Relaxed point defects in B12Si2Mg (Cmc21)

Each is one defect in a periodic cell, named by the atoms that it adds and removes. Nearby atoms may have rearranged, and its site needn't be the most stable one. Unless it was free, the lattice is the bulk crystal's, which may come from another functional.

One B vacancy (B71Mg6Si12, charge +3), loosely relaxed in r2SCAN:
89
Lattice="6.0981 0 -8.421 -3.0491 -5.4988 -8.421 -3.0491 5.4988 -8.421" pbc="T T T"
Mg -0.156 -0.786 -22.391
B 0.007 1.077 -20.613
Si 0.028 -0.969 -20.025
B 0.946 2.335 -19.692
B 0.968 -3.203 -18.282
B 2.034 2.322 -18.278
Mg -0.017 0.829 -18.197
B 0.019 -1.659 -18.123
Si -3.068 -0.91 -17.846
B -3.049 1.059 -17.306
B -1.42 -1.835 -17.151
B 1.438 -1.91 -17.094
B 1.585 3.639 -17.131
B 1.37 -3.662 -16.6
B -1.621 1.847 -16.585
B 1.667 1.88 -16.615
B 0.014 -1.078 -16.385
B 3.005 4.435 -16.39
Si 3.043 -4.516 -15.805
Si 0.037 0.946 -15.785
B -0.104 -3.921 -15.606
B -3.047 1.592 -15.552
B 3.031 1.637 -15.595
B 0.944 -2.353 -15.46
B -0.984 -2.295 -15.498
B 2.071 3.202 -15.49
B -3.985 -2.316 -14.091
B -2.08 -2.281 -14.056
B 2.076 -2.304 -14.067
B 3.993 -2.31 -14.059
Mg -0.025 -0.835 -13.95
B -0.965 3.19 -14.043
B 0.941 3.198 -14.046
B 3.057 -3.829 -13.901
B 0.004 1.659 -13.879
Si -0.027 -4.607 -13.566
Si -3.045 0.894 -13.619
Si 3.089 0.904 -13.628
B -3.047 -1.067 -13.13
B 3.051 -1.069 -13.144
B -0.006 4.425 -13.113
B -1.581 -3.583 -12.867
B 1.612 -3.617 -12.928
B -4.655 1.894 -12.902
B -1.435 1.87 -12.881
B 1.456 1.884 -12.915
B -4.456 -1.881 -12.419
B -1.618 -1.851 -12.376
B 1.633 -1.876 -12.394
B 4.449 -1.879 -12.374
B -1.419 3.628 -12.378
B 1.415 3.615 -12.378
B 0.018 1.082 -12.15
Si 0.029 -0.93 -11.563
B -3.037 -1.59 -11.369
B 3.034 -1.603 -11.362
B 0.015 3.881 -11.357
B -3.998 -3.16 -11.269
B 2.072 -3.177 -11.275
B -0.933 2.333 -11.255
B -2.052 -3.14 -11.244
B 0.984 2.317 -11.247
B -2.18 2.329 -9.923
B 2.107 2.312 -9.912
Mg -3.016 -4.649 -9.776
B -0.943 -3.187 -9.842
B 0.965 -3.222 -9.841
B 0.038 -1.675 -9.682
B -3.073 3.848 -9.685
Mg -0.471 0.797 -9.553
Si -3.052 -0.901 -9.415
Si 3.038 -0.9 -9.434
B -3.07 1.085 -9.006
B 3.024 1.067 -8.976
B -1.411 -1.857 -8.691
B 1.47 -1.921 -8.691
B -1.66 3.69 -8.678
B 1.615 1.982 -8.288
B -1.408 -3.61 -8.163
B 0.076 -1.119 -7.946
Si 0.649 0.757 -7.187
B -0.952 -2.339 -7.052
B 0.992 -2.366 -7.023
B -2.105 3.229 -7.038
Mg -0.2 -0.904 -5.51
B 0.06 1.664 -5.455
B -1.4 1.868 -4.499
B 0.03 1.098 -3.738
Si 0.013 -0.967 -3.163

One B vacancy (B71Mg6Si12, charge -1), loosely relaxed in r2SCAN:
89
Lattice="6.0981 0 -8.421 -3.0491 -5.4988 -8.421 -3.0491 5.4988 -8.421" pbc="T T T"
Mg 0.101 -0.874 -22.42
B -0.009 1.088 -20.6
Si -0.008 -0.963 -20.021
B 0.987 2.326 -19.687
B 2.162 2.277 -18.297
B 0.92 -3.215 -18.233
Mg 0.116 0.846 -18.196
B -0.022 -1.68 -18.102
Si -3.052 -0.873 -17.874
B -3.035 1.071 -17.328
B -1.476 -1.85 -17.136
B 1.403 -1.886 -17.102
B 1.67 3.553 -17.106
B 1.339 -3.645 -16.563
B 1.827 1.773 -16.6
B -1.616 1.896 -16.586
B -0.029 -1.079 -16.383
B 3.105 4.395 -16.405
Si 3.005 -4.548 -15.81
Si 0.082 0.974 -15.816
B -0.112 -3.882 -15.554
B 3.326 1.519 -15.576
B -3.042 1.603 -15.56
B -1.035 -2.304 -15.472
B 0.916 -2.332 -15.457
B 2.253 3.106 -15.472
B 3.991 -2.301 -14.052
B -0.943 3.211 -14.085
B 1.031 3.178 -14.073
B -3.976 -2.271 -14.031
B -2.108 -2.283 -14.014
B 2.062 -2.293 -14.042
Mg -0.077 -0.824 -13.975
B 3.03 -3.823 -13.893
B 0.025 1.687 -13.914
Si -0.016 -4.591 -13.621
Si -3.044 0.914 -13.612
Si 3.07 0.898 -13.597
B 0.036 4.432 -13.163
B -3.037 -1.054 -13.072
B 3.053 -1.067 -13.101
B -1.62 -3.627 -12.899
B 1.592 -3.611 -12.904
B -4.667 1.877 -12.919
B -1.426 1.902 -12.941
B 1.457 1.876 -12.911
B 1.638 -1.866 -12.36
B 4.465 -1.88 -12.387
B 1.434 3.621 -12.4
B -1.39 3.652 -12.422
B -4.457 -1.863 -12.341
B -1.631 -1.879 -12.347
B 0.005 1.103 -12.192
Si 0.009 -0.953 -11.583
B 0.02 3.909 -11.394
B 2.078 -3.17 -11.253
B -3.045 -1.634 -11.32
B 3.061 -1.626 -11.333
B 0.957 2.34 -11.267
B -0.954 2.369 -11.303
B -4.028 -3.171 -11.23
B -2.076 -3.187 -11.246
B -2.069 2.315 -9.894
Mg -2.999 -4.728 -9.767
B -0.956 -3.217 -9.837
B 0.954 -3.194 -9.831
B 2.033 2.303 -9.839
B -0.027 -1.671 -9.673
Mg -0.204 0.873 -9.734
B -3.007 3.808 -9.709
Si -3.054 -0.93 -9.404
Si 3.056 -0.932 -9.367
B -2.881 1.035 -8.995
B 2.96 1.054 -8.879
B -1.47 -1.928 -8.7
B 1.408 -1.848 -8.69
B -1.578 3.646 -8.742
B -1.421 -3.653 -8.16
B 1.473 1.949 -8.17
B -0.11 -1.074 -7.967
Si -0.563 1.109 -7.301
B 0.952 -2.312 -7.053
B -1.937 3.176 -7.1
B -0.988 -2.348 -7.046
Mg 0.062 -0.754 -5.609
B -0.022 1.697 -5.434
B -1.453 1.909 -4.446
B -0.015 1.087 -3.746
Si 0.004 -0.978 -3.209

One B vacancy (B71Mg6Si12, charge -3), loosely relaxed in r2SCAN:
89
Lattice="6.0981 0 -8.421 -3.0491 -5.4988 -8.421 -3.0491 5.4988 -8.421" pbc="T T T"
Mg -0.026 -0.753 -22.451
B 0.003 1.057 -20.653
Si -0.002 -0.963 -20.043
B 1.007 2.256 -19.719
B 0.909 -3.065 -18.255
B 2.116 2.244 -18.265
Mg -0.006 0.831 -18.177
B -0.006 -1.6 -18.097
Si -3.075 -0.888 -17.816
B -3.08 1.063 -17.321
B -1.461 -1.825 -17.102
B 1.447 -1.828 -17.104
B 1.623 3.558 -17.13
B 1.348 -3.557 -16.598
B -1.645 1.849 -16.573
B 1.652 1.844 -16.571
B -0.006 -1.03 -16.362
B 3.04 4.419 -16.409
Si 3.033 -4.488 -15.957
Si 0.003 0.964 -15.783
B -3.046 1.62 -15.556
B -0.008 -3.792 -15.539
B -0.999 -2.293 -15.458
B 0.997 -2.296 -15.464
B 3.052 1.623 -15.541
B 2.076 3.176 -15.476
B 2.105 -2.28 -14.059
B 4.011 -2.295 -14.056
B 3.044 -3.824 -13.964
B -4.014 -2.282 -14.046
B -2.103 -2.281 -14.035
Mg -0.001 -0.881 -13.978
B -0.964 3.209 -14.045
B 0.947 3.217 -14.044
B 0.004 1.685 -13.87
Si -0.018 -4.551 -13.64
Si -3.039 0.901 -13.627
Si 3.05 0.916 -13.593
B -3.048 -1.062 -13.105
B 3.067 -1.08 -13.093
B -0.011 4.458 -13.122
B -1.623 -3.613 -12.878
B 1.613 -3.632 -12.942
B -4.658 1.851 -12.949
B -1.436 1.89 -12.884
B 1.437 1.906 -12.887
B -4.463 -1.86 -12.372
B -1.649 -1.88 -12.357
B 1.637 -1.897 -12.372
B 4.483 -1.907 -12.374
B -1.409 3.629 -12.374
B 1.403 3.647 -12.376
B 0.014 1.109 -12.128
Si -0.022 -0.95 -11.582
B 3.062 -1.747 -11.357
B 2.071 -3.236 -11.299
B -3.039 -1.602 -11.333
B -0.018 3.906 -11.345
B -2.094 -3.187 -11.21
B -4.012 -3.12 -11.226
B -0.957 2.321 -11.216
B 0.956 2.387 -11.219
B 0.942 -3.251 -9.84
B -0.968 -3.216 -9.846
Mg 1.269 0.464 -9.8
Mg 4.831 0.467 -9.831
B -2.077 2.279 -9.835
B 2.12 2.441 -9.835
B 0.007 -1.705 -9.694
B -3.052 3.79 -9.695
Si 3.057 -1.11 -9.454
Si -3.026 -0.892 -9.388
B -3.012 1.058 -8.887
B -1.424 -1.884 -8.711
B 1.43 -1.933 -8.705
B -1.625 3.618 -8.702
B -1.411 -3.611 -8.167
B -1.636 1.887 -8.153
B 1.683 1.954 -8.168
B 0.007 -1.076 -7.985
Si 0.01 1.016 -7.503
B -0.952 -2.317 -7.061
B 0.975 -2.324 -7.05
B -2.088 3.183 -7.047
Mg -0.03 -0.757 -5.6
B 0.002 1.686 -5.488
B -1.435 1.905 -4.478
B -0.019 1.109 -3.713
Si 0.029 -0.954 -3.169

One B vacancy (B71Mg6Si12, charge +2, atomic moments summing to 0.7 μB), loosely relaxed in r2SCAN:
89
Lattice="6.0981 0 -8.421 -3.0491 -5.4988 -8.421 -3.0491 5.4988 -8.421" pbc="T T T"
Mg -0.088 -0.804 -22.388
B 0.001 1.083 -20.61
Si 0.019 -0.967 -20.023
B 0.938 2.341 -19.691
B 0.968 -3.202 -18.275
B 2.027 2.329 -18.285
Mg -0.007 0.837 -18.199
B 0.018 -1.66 -18.119
Si -3.071 -0.926 -17.839
B -3.054 1.052 -17.308
B -1.424 -1.831 -17.153
B 1.436 -1.906 -17.096
B 1.591 3.64 -17.135
B 1.371 -3.659 -16.593
B -1.618 1.849 -16.586
B 1.689 1.874 -16.615
B 0.013 -1.076 -16.384
B 3.012 4.438 -16.385
Si 3.037 -4.518 -15.806
Si 0.048 0.952 -15.791
B -0.103 -3.912 -15.599
B -3.042 1.59 -15.551
B 3.083 1.673 -15.609
B -0.985 -2.289 -15.496
B 0.946 -2.346 -15.46
B 2.073 3.211 -15.49
B -3.995 -2.299 -14.073
B 2.072 -2.302 -14.064
B 3.992 -2.316 -14.055
B 0.949 3.202 -14.052
B -2.083 -2.278 -14.049
B -0.962 3.192 -14.049
B 3.05 -3.826 -13.897
Mg -0.036 -0.831 -13.949
B 0.011 1.668 -13.885
Si -0.024 -4.605 -13.569
Si -3.047 0.897 -13.612
Si 3.1 0.908 -13.63
B -3.046 -1.064 -13.115
B 3.053 -1.068 -13.143
B -0.004 4.425 -13.115
B -1.582 -3.586 -12.871
B 1.607 -3.613 -12.928
B -4.656 1.883 -12.905
B -1.431 1.867 -12.9
B 1.459 1.885 -12.924
B -4.453 -1.877 -12.394
B -1.616 -1.851 -12.365
B 1.628 -1.867 -12.391
B 4.45 -1.88 -12.37
B -1.415 3.622 -12.386
B 1.418 3.622 -12.379
B 0.02 1.084 -12.157
Si 0.028 -0.931 -11.572
B -3.037 -1.606 -11.358
B 3.032 -1.603 -11.365
B 0.007 3.872 -11.36
B -3.998 -3.165 -11.264
B 2.068 -3.173 -11.277
B -0.94 2.331 -11.267
B 0.988 2.315 -11.252
B -2.054 -3.145 -11.242
B -2.192 2.311 -9.942
B 2.106 2.315 -9.909
Mg -3.02 -4.662 -9.778
B -0.945 -3.193 -9.839
B 0.96 -3.224 -9.841
B 0.033 -1.681 -9.683
B -3.06 3.834 -9.684
Mg -0.526 0.772 -9.567
Si -3.052 -0.906 -9.409
Si 3.038 -0.9 -9.432
B -3.055 1.089 -9.023
B 3.025 1.071 -8.97
B -1.414 -1.86 -8.692
B 1.467 -1.916 -8.697
B -1.659 3.642 -8.664
B 1.615 1.983 -8.283
B -1.41 -3.617 -8.16
B 0.069 -1.121 -7.944
Si 0.612 0.768 -7.2
B -0.951 -2.343 -7.051
B 0.993 -2.362 -7.024
B -2.098 3.239 -7.025
Mg -0.231 -0.882 -5.511
B 0.055 1.678 -5.454
B -1.403 1.872 -4.497
B 0.03 1.097 -3.74
Si 0.023 -0.974 -3.168

One B vacancy (B71Mg6Si12, charge -2, atomic moments summing to 0.5 μB), loosely relaxed in r2SCAN:
89
Lattice="6.0981 0 -8.421 -3.0491 -5.4988 -8.421 -3.0491 5.4988 -8.421" pbc="T T T"
Mg -0.008 -0.76 -22.44
B 0.004 1.084 -20.62
Si 0 -0.965 -20.03
B 0.998 2.307 -19.694
B 0.92 -3.121 -18.265
B 2.111 2.27 -18.264
Mg -0.012 0.795 -18.191
B -0.002 -1.653 -18.106
Si -3.065 -0.896 -17.818
B -3.067 1.061 -17.323
B -1.456 -1.86 -17.112
B 1.449 -1.863 -17.112
B 1.648 3.584 -17.117
B 1.357 -3.595 -16.592
B -1.642 1.858 -16.573
B 1.644 1.859 -16.577
B -0.003 -1.057 -16.38
B 3.06 4.424 -16.404
Si 3.044 -4.496 -15.913
Si 0.002 0.963 -15.79
B -3.048 1.621 -15.552
B -0.003 -3.82 -15.534
B -0.993 -2.316 -15.466
B 0.993 -2.316 -15.469
B 3.049 1.626 -15.549
B 2.084 3.179 -15.47
B -4.013 -2.284 -14.052
B 2.097 -2.278 -14.06
B 4.011 -2.285 -14.053
B -2.103 -2.284 -14.043
Mg -0.019 -0.882 -13.996
B -0.96 3.216 -14.046
B 0.951 3.22 -14.044
B 3.045 -3.811 -13.933
B 0.003 1.686 -13.877
Si -0.013 -4.554 -13.628
Si -3.041 0.913 -13.612
Si 3.047 0.93 -13.601
B -3.052 -1.059 -13.113
B 3.059 -1.059 -13.113
B -0.001 4.459 -13.115
B -1.621 -3.611 -12.882
B 1.61 -3.612 -12.923
B -4.657 1.877 -12.928
B -1.436 1.893 -12.887
B 1.436 1.903 -12.894
B -4.464 -1.86 -12.377
B -1.655 -1.878 -12.366
B 1.625 -1.873 -12.379
B 4.486 -1.879 -12.379
B -1.398 3.628 -12.375
B 1.408 3.644 -12.376
B 0.008 1.107 -12.139
Si -0.036 -0.951 -11.59
B 3.055 -1.663 -11.389
B 2.073 -3.189 -11.275
B -3.044 -1.6 -11.34
B -0.009 3.902 -11.344
B -2.096 -3.182 -11.215
B -4.01 -3.126 -11.235
B -0.954 2.321 -11.22
B 0.957 2.375 -11.227
B -0.978 -3.219 -9.845
B 0.943 -3.229 -9.836
Mg 1.075 0.48 -9.8
Mg 5.028 0.488 -9.817
B -2.075 2.278 -9.84
B 2.118 2.386 -9.845
B -0.013 -1.704 -9.695
B -3.035 3.796 -9.699
Si 3.053 -1.126 -9.429
Si -3.036 -0.897 -9.398
B -3.03 1.06 -8.899
B -1.439 -1.889 -8.708
B 1.403 -1.914 -8.689
B -1.613 3.613 -8.703
B -1.408 -3.619 -8.168
B -1.641 1.88 -8.164
B 1.682 1.914 -8.168
B -0.013 -1.073 -7.98
Si 0.001 1.012 -7.488
B -0.955 -2.322 -7.055
B 0.967 -2.325 -7.039
B -2.087 3.176 -7.048
Mg -0.012 -0.753 -5.597
B 0.002 1.686 -5.489
B -1.435 1.903 -4.484
B -0.013 1.109 -3.722
Si 0.044 -0.959 -3.189

One interstitial Si atom (B72Mg6Si13, charge +2), loosely relaxed in r2SCAN:
91
Lattice="6.0981 0 -8.421 -3.0491 -5.4988 -8.421 -3.0491 5.4988 -8.421" pbc="T T T"
B 0.023 1.131 -20.608
Si 0.003 -0.939 -20.187
B 1.004 2.341 -19.657
B 1.003 -3.206 -18.248
Mg 0.058 0.763 -18.214
B 2.114 2.291 -18.234
B 0.044 -1.685 -18.137
Si -3.022 -0.894 -17.789
B -3.006 1.074 -17.298
B -1.41 -1.876 -17.122
B 1.47 -1.878 -17.118
B 1.628 3.609 -17.103
B 1.472 -3.612 -16.58
B -1.589 1.877 -16.559
B 1.661 1.872 -16.549
B 0.032 -1.09 -16.385
B 3.051 4.429 -16.343
Si 0.031 0.955 -15.788
Si 3.072 -4.561 -15.723
B 0.043 -3.856 -15.552
B -0.93 -2.326 -15.464
B 1.02 -2.321 -15.463
B -3.007 1.63 -15.545
B 3.07 1.626 -15.505
B 2.104 3.188 -15.415
B -3.896 -2.388 -14.017
B -2.02 -2.32 -14.023
B 4.022 -2.257 -14.031
B 2.113 -2.238 -14.031
Mg 0.081 -0.832 -13.965
B -0.961 3.185 -13.988
B 0.98 3.171 -13.988
B 3.045 -3.733 -13.896
Si -4.91 -0.539 -13.91
B 0.01 1.658 -13.855
Si -3.024 0.933 -13.62
Si 3.074 0.928 -13.572
Si 0.055 -4.56 -13.508
B -2.962 -1.115 -13.069
B 3.084 -1.024 -13.087
B 0.032 4.423 -13.055
B -1.557 -3.626 -12.864
B 1.651 -3.568 -12.892
B -4.652 1.921 -12.895
B 1.463 1.877 -12.869
B -1.418 1.888 -12.849
B 1.661 -1.84 -12.354
B -4.38 -1.932 -12.336
B -1.563 -1.892 -12.334
B 4.5 -1.855 -12.349
B -1.396 3.637 -12.334
B 1.435 3.609 -12.348
B 0.02 1.087 -12.141
Si 0.04 -0.944 -11.557
B 3.08 -1.609 -11.371
B -2.99 -1.626 -11.304
B 0.029 3.884 -11.303
B -3.956 -3.199 -11.219
B -2.015 -3.18 -11.219
B 2.119 -3.149 -11.237
B -0.95 2.349 -11.22
B 0.99 2.33 -11.225
B -0.906 -3.195 -9.81
B 1.006 -3.2 -9.809
B -2.073 2.314 -9.787
B 2.11 2.299 -9.836
Mg -2.944 -4.663 -9.697
B 0.038 -1.664 -9.655
Mg -0.077 0.846 -9.745
B -3.031 3.836 -9.644
Si 3.078 -0.882 -9.515
Si -3.013 -0.893 -9.376
B -3.021 1.076 -8.868
B 3.087 1.079 -8.901
B -1.412 -1.877 -8.679
B 1.482 -1.866 -8.671
B -1.589 3.644 -8.644
B 1.665 1.884 -8.159
B -1.382 -3.625 -8.128
B -1.613 1.894 -8.107
B 0.023 -1.071 -7.939
Si 0.035 0.975 -7.362
Mg 3.23 -0.749 -7.068
B -0.946 -2.316 -7.033
B 1.003 -2.314 -7.019
B -2.085 3.204 -6.988
Mg -0.143 -0.809 -5.521
B 0.083 1.633 -5.435
B -1.389 1.853 -4.452
B 0.06 1.07 -3.714
Si 0.042 -0.96 -3.13

One interstitial Si atom (B72Mg6Si13, charge +4), loosely relaxed in r2SCAN:
91
Lattice="6.0981 0 -8.421 -3.0491 -5.4988 -8.421 -3.0491 5.4988 -8.421" pbc="T T T"
B 0.024 1.11 -20.593
Si -0.041 -0.953 -20.164
B 1.023 2.328 -19.653
B 1.025 -3.23 -18.238
Mg 0.092 0.774 -18.189
B 2.125 2.305 -18.229
B 0.056 -1.72 -18.122
Si -3.01 -0.895 -17.804
B -3.001 1.071 -17.32
B -1.386 -1.887 -17.119
B 1.492 -1.883 -17.11
B 1.627 3.626 -17.097
B -1.585 1.879 -16.575
B 1.452 -3.623 -16.547
B 1.665 1.888 -16.549
B 0.042 -1.089 -16.376
B 3.063 4.429 -16.347
Si 0.027 0.955 -15.793
Si 3.132 -4.588 -15.729
B -2.998 1.629 -15.574
B 0.037 -3.861 -15.536
B -0.931 -2.319 -15.461
B 1.022 -2.323 -15.451
B 3.057 1.639 -15.495
B 2.092 3.201 -15.412
B -3.917 -2.333 -14.013
B -2.03 -2.295 -14.034
B 2.12 -2.264 -14.043
B 4.037 -2.295 -14.043
Mg 0.094 -0.832 -13.959
B -0.968 3.175 -13.995
B 0.97 3.167 -13.993
B 3.057 -3.771 -13.857
B 0.007 1.643 -13.861
Si -4.889 -0.441 -13.828
Si -3.006 0.94 -13.658
Si 3.073 0.92 -13.58
Si 0.034 -4.561 -13.497
B -2.971 -1.093 -13.069
B 3.093 -1.053 -13.102
B 0.017 4.419 -13.059
B -1.575 -3.595 -12.874
B 1.647 -3.59 -12.886
B -4.636 1.9 -12.883
B 1.451 1.866 -12.87
B -1.405 1.892 -12.839
B 1.666 -1.867 -12.359
B 4.509 -1.87 -12.352
B 1.412 3.591 -12.358
B -4.392 -1.907 -12.342
B -1.572 -1.868 -12.342
B -1.409 3.63 -12.334
B 0.013 1.071 -12.142
Si 0.047 -0.959 -11.565
B 3.09 -1.634 -11.376
B -3.003 -1.597 -11.3
B 0.019 3.878 -11.306
B -3.965 -3.181 -11.22
B 2.121 -3.163 -11.232
B -2.033 -3.15 -11.226
B -0.956 2.342 -11.21
B 0.988 2.315 -11.223
B -0.91 -3.191 -9.826
B 1.01 -3.201 -9.818
B -2.068 2.317 -9.779
B 2.116 2.279 -9.836
Mg -2.911 -4.666 -9.725
B 0.04 -1.663 -9.657
Mg -0.077 0.833 -9.74
B -3.022 3.845 -9.649
Si 3.077 -0.89 -9.532
Si -3.005 -0.882 -9.365
B -3.013 1.085 -8.851
B 3.093 1.063 -8.892
B -1.409 -1.875 -8.682
B 1.483 -1.865 -8.676
B -1.582 3.639 -8.637
B 1.666 1.878 -8.155
B -1.374 -3.623 -8.143
B -1.611 1.909 -8.092
B 0.023 -1.07 -7.938
Si 0.033 0.983 -7.362
Mg 3.168 -0.764 -7.081
B -0.939 -2.324 -7.04
B 1.003 -2.316 -7.024
B -2.117 3.241 -6.99
Mg -0.152 -0.797 -5.532
B 0.062 1.663 -5.449
B -1.406 1.883 -4.461
B 0.036 1.096 -3.735
Si 0.034 -0.955 -3.141

One interstitial Si atom (B72Mg6Si13, charge -2), loosely relaxed in r2SCAN:
91
Lattice="6.0981 0 -8.421 -3.0491 -5.4988 -8.421 -3.0491 5.4988 -8.421" pbc="T T T"
Mg -0.019 -0.861 -22.359
B 0.05 1.053 -20.546
Si 0.039 -0.971 -19.968
B 1.026 2.295 -19.637
B 0.981 -3.28 -18.241
B 2.142 2.277 -18.232
B 0.04 -1.682 -18.07
Mg 0.071 0.826 -18.1
Si -3.028 -0.936 -17.878
B -3.024 1.057 -17.309
B -1.404 -1.969 -17.128
B 1.492 -1.962 -17.116
B 1.649 3.6 -17.095
B -1.599 1.865 -16.552
B 1.673 1.865 -16.561
B 1.443 -3.649 -16.543
B 0.076 -1.088 -16.461
B 3.087 4.392 -16.352
Si 3.073 -4.561 -15.771
Si 0.058 0.97 -15.707
B 0.028 -3.935 -15.541
B -3.037 1.643 -15.521
B 3.08 1.583 -15.529
B -0.94 -2.351 -15.398
B 1.047 -2.311 -15.409
Mg -2.456 -0.609 -15.445
B 2.118 3.163 -15.449
Si 0.021 -0.794 -14.312
B -4.032 -2.369 -13.998
B -2.136 -2.395 -14.005
B 2.172 -2.348 -14.022
B 4.045 -2.334 -14.005
B -0.949 3.268 -14.007
B 1.004 3.258 -14.006
B 0.04 1.819 -13.899
B 3.111 -3.876 -13.842
Si 0.031 -4.585 -13.579
Si 3.028 0.857 -13.601
Si -2.995 0.92 -13.486
B -3.041 -1.122 -13.066
B 3.079 -1.109 -13.079
B 0.04 4.473 -13.064
B -1.605 -3.653 -12.887
B 1.655 -3.636 -12.884
B -4.615 1.859 -12.855
B -1.373 1.921 -12.89
B 1.463 1.912 -12.897
B -4.464 -1.92 -12.337
B -1.637 -1.938 -12.341
B 1.691 -1.929 -12.34
B 4.498 -1.897 -12.331
B -1.39 3.65 -12.34
B 1.454 3.652 -12.333
B 0.039 1.115 -12.189
Si 0.027 -0.969 -11.857
B -3.046 -1.667 -11.318
B 3.088 -1.654 -11.312
B 0.038 3.881 -11.347
B -4.047 -3.246 -11.233
B -2.067 -3.203 -11.236
B 2.129 -3.204 -11.224
B -0.915 2.328 -11.23
B 0.998 2.317 -11.236
B -0.944 -3.215 -9.825
B 0.986 -3.222 -9.814
Mg 0.108 0.666 -9.843
B 2.098 2.23 -9.821
B -2.036 2.276 -9.808
Mg -3.09 -4.681 -9.745
B 0.02 -1.682 -9.717
B -3.008 3.808 -9.653
Si -3.027 -0.938 -9.388
Si 3.075 -0.934 -9.372
B -3.012 1.042 -8.889
B 3.067 1.02 -8.884
B -1.414 -1.901 -8.699
B 1.454 -1.904 -8.684
B -1.566 3.593 -8.664
B -1.402 -3.639 -8.145
B -1.6 1.835 -8.137
B 1.66 1.824 -8.142
B 0.014 -1.122 -7.95
Si 0.023 0.922 -7.388
B -0.957 -2.348 -7.029
B 1.002 -2.33 -7.022
B -2.053 3.138 -7.02
Mg -0.01 -0.85 -5.532
B -0.017 1.594 -5.432
B -1.475 1.829 -4.447
B 0.002 1.043 -3.716
Si 0.027 -0.978 -3.134

One interstitial Si atom (B72Mg6Si13, charge -4), loosely relaxed in r2SCAN:
91
Lattice="6.0981 0 -8.421 -3.0491 -5.4988 -8.421 -3.0491 5.4988 -8.421" pbc="T T T"
Mg 0.019 -0.728 -22.336
B 1.436 1.959 -21.288
B 1.642 -1.897 -20.724
B 0 1.163 -20.577
Si 0.002 -0.955 -19.91
B 0.948 2.456 -19.64
B 2.054 2.364 -18.191
Mg -0.002 0.992 -18.149
B 0.011 -1.276 -17.973
Si -3.044 -0.902 -17.781
B -3.054 1.101 -17.301
B -1.411 -1.728 -17.039
B 1.431 -1.742 -17.032
B 1.609 3.627 -16.978
B 1.417 -3.562 -16.688
B -1.651 1.895 -16.521
B 1.643 1.906 -16.504
B 3.045 4.45 -16.318
B 0.008 -0.979 -16.245
Si 2.968 -4.458 -15.85
Si -0.006 1.004 -15.718
B 0.02 -3.902 -15.631
B -1.01 -2.281 -15.483
B 1.02 -2.301 -15.474
B -3.091 1.636 -15.529
B 3.076 1.641 -15.493
B 2.132 3.182 -15.372
B -2.096 -2.272 -14.061
B 2.102 -2.283 -14.066
B -4.002 -2.284 -14.003
B 4.008 -2.26 -14.041
Mg -0.028 -0.87 -13.966
B 0.961 3.245 -13.969
B -0.998 3.259 -14.02
B 3.061 -3.794 -13.873
B -0.036 1.737 -13.872
Si 0.035 -4.54 -13.643
Si -3.092 0.93 -13.59
Si 3.043 0.943 -13.556
B 3.046 -1.028 -13.164
B -3.057 -1.061 -13.086
B -0.005 4.473 -13.068
B -1.559 -3.574 -12.959
B 1.618 -3.548 -12.878
B -1.502 1.943 -12.934
B 1.383 1.899 -12.857
B -1.598 -1.863 -12.383
B 1.651 -1.803 -12.393
B 4.45 -1.798 -12.38
B -1.468 3.654 -12.358
B 1.391 3.629 -12.282
B -0.116 1.107 -12.214
Si 0.033 -0.917 -11.599
B 3.04 -1.357 -11.372
B -1.997 -3.159 -11.29
B -3.024 -1.65 -11.316
B -1.057 2.356 -11.272
B -0.036 3.864 -11.296
B -3.872 -3.299 -11.206
B 2.105 -3.058 -11.234
B 0.809 2.212 -11.189
B 3.046 0.168 -10.349
B 1.557 1.205 -10.017
B 4.523 1.213 -10.017
Mg -2.445 -4.849 -9.791
B 0.985 -3.162 -9.791
B -0.892 -3.143 -9.836
Mg -0.646 0.634 -9.798
Si 3.033 2.33 -9.841
B -2.168 2.363 -9.802
B 0.05 -1.65 -9.671
B -3.098 3.863 -9.639
Si -3.057 -0.897 -9.377
B -3.056 1.107 -8.861
B -1.412 -1.833 -8.701
Si 3.047 -0.783 -8.709
B -1.636 3.667 -8.659
B 1.439 -1.884 -8.591
B 1.661 1.958 -8.255
B -1.427 -3.576 -8.142
B -1.629 1.921 -8.113
B 0.005 -1.053 -7.941
Si 0.104 1.049 -7.461
B -0.975 -2.285 -7.031
B 0.913 -2.318 -6.991
B -2.072 3.203 -6.989
Mg 0.031 -0.72 -5.563
B 0.026 1.686 -5.493
B -1.39 1.879 -4.453
B 0.114 1.097 -3.799
Si -0.036 -0.914 -3.164
